Relaxed point defects in Ni7Ta4Al4 (P-43m)

Each is one defect in a periodic cell, named by the atoms that it adds and removes. Nearby atoms may have rearranged, and its site needn't be the most stable one. Unless it was free, the lattice is the bulk crystal's, which may come from another functional.

One interstitial He atom (Al16HeNi28Ta16), relaxed in r2SCAN with the lattice free:
61
Lattice="-5.8971 -5.8971 -5.8971 -5.8971 -5.8971 5.8971 -5.8971 5.8971 5.8971" pbc="T T T"
Ta -4.484 -4.469 -4.47
Ni -5.9 -2.952 -2.953
Ni -8.848 -5.881 -2.933
Ni -5.91 -5.891 -2.943
Ni -2.979 -2.925 -2.925
Al -7.393 -7.371 -1.477
Al -4.426 -4.411 -1.477
Al -7.429 -1.513 -1.513
Al -1.493 -1.477 -1.477
Ta -7.331 -4.465 -1.416
Ta -4.472 -1.432 -1.432
Ni -8.868 -8.83 -0.004
Ni -8.858 -5.891 0.006
Ni -8.868 -2.952 0.016
Ni -5.91 -2.941 0.006
Ni -8.857 0.006 0.006
He -5.91 0.006 0.006
Ni -2.962 0.006 0.006
Ta -7.331 -7.317 1.428
Ta -10.385 -4.469 1.432
Ta -4.488 -4.465 1.428
Ta -7.348 -1.432 1.444
Ta -1.438 -1.416 1.428
Ta -4.472 1.444 1.444
Al -10.324 -7.374 1.486
Al -7.393 -4.411 1.489
Al -10.327 -1.477 1.489
Al -4.391 -1.513 1.525
Al -7.429 1.525 1.525
Al -1.493 1.489 1.489
Ni -8.848 -5.901 2.944
Ni -11.817 -2.932 2.944
Ni -8.841 -2.925 2.937
Ni -2.979 2.937 2.937
Ni -11.807 -5.891 2.956
Ni -5.91 -5.891 2.954
Ni -14.738 -2.96 2.972
Ni -5.92 -2.952 2.964
Ni -8.868 -0.004 2.964
Ni -5.91 0.006 2.953
Ni -5.9 2.965 2.964
Al -10.288 -4.372 4.384
Al -4.43 -4.408 4.42
Al -7.393 -1.477 4.423
Al -4.426 1.489 4.423
Ta -13.245 -4.453 4.465
Ta -7.335 -4.469 4.481
Ta -10.385 -1.42 4.481
Ta -4.488 -1.416 4.477
Ta -7.331 1.428 4.477
Ta -4.484 4.481 4.481
Ni -11.807 -2.944 5.903
Ni -8.848 -2.932 5.913
Ni -5.91 -2.942 5.903
Ni -8.858 0.006 5.903
Ni -8.848 2.945 5.893
Ni -5.91 2.955 5.903
Ta -7.331 -1.416 7.329
Al -10.324 -1.474 7.386
Al -7.393 1.489 7.383
Ni -8.868 0.016 8.842
